Relaxed structures: Fm-3m Al(110) on F-43m NbFeSb(110)

9 cells of Al(110) on 4 of NbFeSb(110), with [1-1-4] along [1-10]; the film is strained by −0.9% and −0.9% in the plane and +1.1% along its normal. The learned potential PET-MAD placed the film on the substrate, for up to three pairs of terminations. DFT then relaxed up to 6 Å on each side of the interface, with the rest of the substrate held and the rest of the film rigid, and the same atoms of each slab alone.

The interface (Al81Fe44Nb44Sb44), relaxed in r2SCAN+rVV10:
213
Lattice="8.3583 0 0 0 11.8205 0 0 0 48" pbc="T T F"
Sb 4.176 3.039 6.723
Sb 8.355 3.039 6.723
Sb 4.176 8.949 6.723
Sb 8.355 8.949 6.723
Nb 4.178 0.054 7.014
Nb 8.357 0.054 7.014
Nb 4.178 5.965 7.014
Nb 8.357 5.965 7.014
Fe 2.092 1.48 7.076
Fe 6.271 1.48 7.076
Fe 2.092 7.39 7.076
Fe 6.271 7.39 7.076
Nb 2.09 2.962 8.917
Nb 6.269 2.962 8.917
Nb 2.09 8.872 8.917
Nb 6.269 8.872 8.917
Fe 0 4.489 8.983
Fe 4.179 4.489 8.983
Fe 0 10.399 8.983
Fe 4.179 10.399 8.983
Sb 2.09 0.003 9.052
Sb 6.269 0.003 9.052
Sb 2.09 5.913 9.052
Sb 6.269 5.913 9.052
Nb 0.001 0.015 11.112
Nb 4.18 0.015 11.112
Fe 2.089 1.488 11.12
Fe 6.269 1.488 11.12
Sb -0.001 2.97 11.054
Sb 4.178 2.97 11.054
Nb 0.001 5.925 11.112
Nb 4.18 5.925 11.112
Fe 2.089 7.399 11.12
Fe 6.269 7.399 11.12
Sb -0.001 8.88 11.054
Sb 4.178 8.88 11.054
Sb 2.09 0 13.176
Sb 6.269 0 13.176
Nb 2.09 2.955 13.176
Nb 6.269 2.955 13.176
Fe 0 4.433 13.176
Fe 4.179 4.433 13.176
Sb 2.09 5.91 13.176
Sb 6.269 5.91 13.176
Nb 2.09 8.865 13.176
Nb 6.269 8.865 13.176
Fe 0 10.343 13.176
Fe 4.179 10.343 13.176
Nb 0 0 15.265
Nb 4.179 0 15.265
Fe 2.09 1.478 15.265
Fe 6.269 1.478 15.265
Sb 0 2.955 15.265
Sb 4.179 2.955 15.265
Nb 0 5.91 15.265
Nb 4.179 5.91 15.265
Fe 2.09 7.388 15.265
Fe 6.269 7.388 15.265
Sb 0 8.865 15.265
Sb 4.179 8.865 15.265
Sb 2.09 0 17.355
Sb 6.269 0 17.355
Nb 2.09 2.955 17.355
Nb 6.269 2.955 17.355
Fe 0 4.433 17.355
Fe 4.179 4.433 17.355
Sb 2.09 5.91 17.355
Sb 6.269 5.91 17.355
Nb 2.09 8.865 17.355
Nb 6.269 8.865 17.355
Fe 0 10.343 17.355
Fe 4.179 10.343 17.355
Nb 0 0 19.444
Nb 4.179 0 19.444
Fe 2.09 1.478 19.444
Fe 6.269 1.478 19.444
Sb 0 2.955 19.444
Sb 4.179 2.955 19.444
Nb 0 5.91 19.444
Nb 4.179 5.91 19.444
Fe 2.09 7.388 19.444
Fe 6.269 7.388 19.444
Sb 0 8.865 19.444
Sb 4.179 8.865 19.444
Sb 2.09 0 21.534
Sb 6.269 0 21.534
Nb 2.09 2.955 21.534
Nb 6.269 2.955 21.534
Fe 0 4.433 21.534
Fe 4.179 4.433 21.534
Sb 2.09 5.91 21.534
Sb 6.269 5.91 21.534
Nb 2.09 8.865 21.534
Nb 6.269 8.865 21.534
Fe 0 10.343 21.534
Fe 4.179 10.343 21.534
Nb 0 0 23.617
Nb 4.176 0.002 23.613
Fe 2.085 1.482 23.625
Fe 6.261 1.476 23.617
Sb 4.175 2.96 23.615
Sb 8.349 2.953 23.611
Nb 0.025 5.908 23.623
Nb 4.176 5.914 23.628
Fe 6.278 7.392 23.617
Sb 0.016 8.862 23.62
Sb 4.184 8.865 23.62
Fe 2.101 7.39 23.665
Sb 2.095 0.007 25.71
Sb 6.258 0.001 25.689
Nb 2.074 2.978 25.683
Nb 6.247 2.977 25.693
Fe 0.031 4.435 25.687
Fe 4.183 4.462 25.704
Sb 6.306 5.889 25.671
Nb 2.114 8.872 25.747
Nb 6.289 8.865 25.688
Fe 0.017 10.353 25.7
Fe 4.166 10.354 25.698
Sb 2.103 5.925 25.788
Fe 6.224 1.572 27.722
Fe 6.312 7.337 27.679
Nb 4.204 0.073 27.814
Nb 8.324 0.05 27.768
Fe 2.046 1.446 27.808
Sb 4.066 3.039 27.809
Sb 8.343 3.005 27.778
Sb 0.014 8.862 27.782
Sb 4.265 8.921 27.794
Nb 8.352 5.916 27.919
Nb 4.308 5.952 27.856
Fe 2.133 7.264 28.026
Al 2.044 11.679 29.606
Al 6.328 0.449 29.731
Al 6.045 3.303 29.745
Al 2.345 5.29 29.714
Al 6.414 6.389 29.866
Al 1.798 2.509 30.061
Al 8.199 10.278 30.1
Al 3.331 7.816 30.192
Al 4.371 10.482 30.232
Al 0.637 7.456 30.358
Al 8.303 4.569 30.607
Al 7.664 1.996 31.628
Al 3.871 3.301 31.647
Al 4.566 5.842 31.628
Al 5.733 8.494 31.606
Al 2.044 9.8 31.609
Al 2.988 0.728 31.888
Al 6.591 11.143 31.981
Al 1.855 5.58 32.427
Al 7.332 6.477 32.641
Al 6.263 3.981 32.954
Al 8.108 9.135 32.964
Al 0.653 0.029 33.106
Al 5.286 1.379 33.145
Al 1.537 2.822 33.056
Al 3.368 7.827 33.066
Al 4.303 10.483 33.169
Al 7.625 2.035 34.519
Al 3.89 3.362 34.514
Al 0.167 4.673 34.53
Al 4.876 5.939 34.473
Al 1.091 7.23 34.512
Al 5.786 8.507 34.47
Al 1.986 9.862 34.521
Al 2.932 0.701 34.589
Al 6.683 11.19 34.615
Al 0.643 0.033 35.946
Al 5.286 1.346 35.946
Al 1.571 2.66 35.946
Al 6.215 3.973 35.946
Al 2.5 5.286 35.946
Al 7.144 6.6 35.946
Al 3.429 7.913 35.946
Al 8.072 9.227 35.946
Al 4.357 10.54 35.946
Al 2.964 0.688 37.395
Al 7.607 2.002 37.395
Al 3.892 3.315 37.395
Al 0.178 4.628 37.395
Al 4.821 5.942 37.395
Al 1.106 7.255 37.395
Al 5.75 8.569 37.395
Al 2.035 9.882 37.395
Al 6.678 11.195 37.395
Al 0.644 0.03 38.782
Al 5.287 1.343 38.782
Al 1.572 2.656 38.782
Al 6.216 3.97 38.782
Al 2.501 5.283 38.782
Al 7.145 6.596 38.782
Al 3.43 7.91 38.782
Al 8.073 9.223 38.782
Al 4.359 10.537 38.782
Al 2.964 0.68 40.257
Al 7.607 1.994 40.257
Al 3.893 3.307 40.257
Al 0.178 4.62 40.257
Al 4.821 5.934 40.257
Al 1.106 7.247 40.257
Al 5.75 8.56 40.257
Al 2.035 9.874 40.257
Al 6.679 11.187 40.257
Al 0.641 0.022 41.6
Al 5.285 1.336 41.6
Al 1.57 2.649 41.6
Al 6.214 3.962 41.6
Al 2.499 5.276 41.6
Al 7.142 6.589 41.6
Al 3.428 7.903 41.6
Al 8.071 9.216 41.6
Al 4.356 10.529 41.6

The strained slab of Fm-3m Al(110) alone (Al81), relaxed in r2SCAN+rVV10:
81
Lattice="8.3583 0 0 0 11.8205 0 0 0 25.6" pbc="T T F"
Al 0.643 0.11 7.13
Al 5.286 1.424 7.13
Al 1.571 2.737 7.13
Al 6.215 4.05 7.13
Al 2.5 5.364 7.13
Al 7.144 6.677 7.13
Al 3.429 7.991 7.13
Al 8.072 9.304 7.13
Al 4.357 10.617 7.13
Al 2.965 0.768 8.514
Al 7.608 2.081 8.515
Al 3.893 3.394 8.514
Al 0.178 4.708 8.515
Al 4.822 6.021 8.514
Al 1.107 7.335 8.515
Al 5.751 8.648 8.514
Al 2.036 9.961 8.515
Al 6.679 11.275 8.514
Al 0.642 0.112 9.958
Al 5.286 1.425 9.958
Al 1.571 2.738 9.958
Al 6.215 4.051 9.958
Al 2.5 5.365 9.958
Al 7.144 6.678 9.958
Al 3.429 7.992 9.958
Al 8.072 9.305 9.958
Al 4.357 10.618 9.958
Al 2.965 0.771 11.363
Al 7.609 2.084 11.363
Al 3.894 3.397 11.363
Al 0.179 4.711 11.363
Al 4.823 6.024 11.363
Al 1.108 7.337 11.363
Al 5.751 8.651 11.363
Al 2.036 9.964 11.363
Al 6.68 11.277 11.363
Al 0.644 0.116 12.793
Al 5.288 1.43 12.793
Al 1.573 2.743 12.793
Al 6.216 4.056 12.793
Al 2.502 5.37 12.793
Al 7.145 6.683 12.793
Al 3.43 7.997 12.793
Al 8.074 9.31 12.793
Al 4.359 10.623 12.793
Al 2.965 0.772 14.242
Al 7.609 2.085 14.242
Al 3.894 3.398 14.242
Al 0.179 4.712 14.242
Al 4.823 6.025 14.242
Al 1.108 7.339 14.242
Al 5.751 8.652 14.242
Al 2.037 9.965 14.242
Al 6.68 11.279 14.242
Al 0.645 0.113 15.629
Al 5.289 1.426 15.629
Al 1.574 2.74 15.629
Al 6.218 4.053 15.629
Al 2.503 5.367 15.629
Al 7.146 6.68 15.629
Al 3.431 7.993 15.629
Al 8.075 9.307 15.629
Al 4.36 10.62 15.629
Al 2.966 0.764 17.104
Al 7.609 2.077 17.104
Al 3.894 3.39 17.104
Al 0.179 4.704 17.104
Al 4.823 6.017 17.104
Al 1.108 7.331 17.104
Al 5.752 8.644 17.104
Al 2.037 9.957 17.104
Al 6.68 11.271 17.104
Al 0.643 0.106 18.447
Al 5.287 1.419 18.447
Al 1.572 2.732 18.447
Al 6.215 4.046 18.447
Al 2.5 5.359 18.447
Al 7.144 6.673 18.447
Al 3.429 7.986 18.447
Al 8.073 9.299 18.447
Al 4.358 10.613 18.447
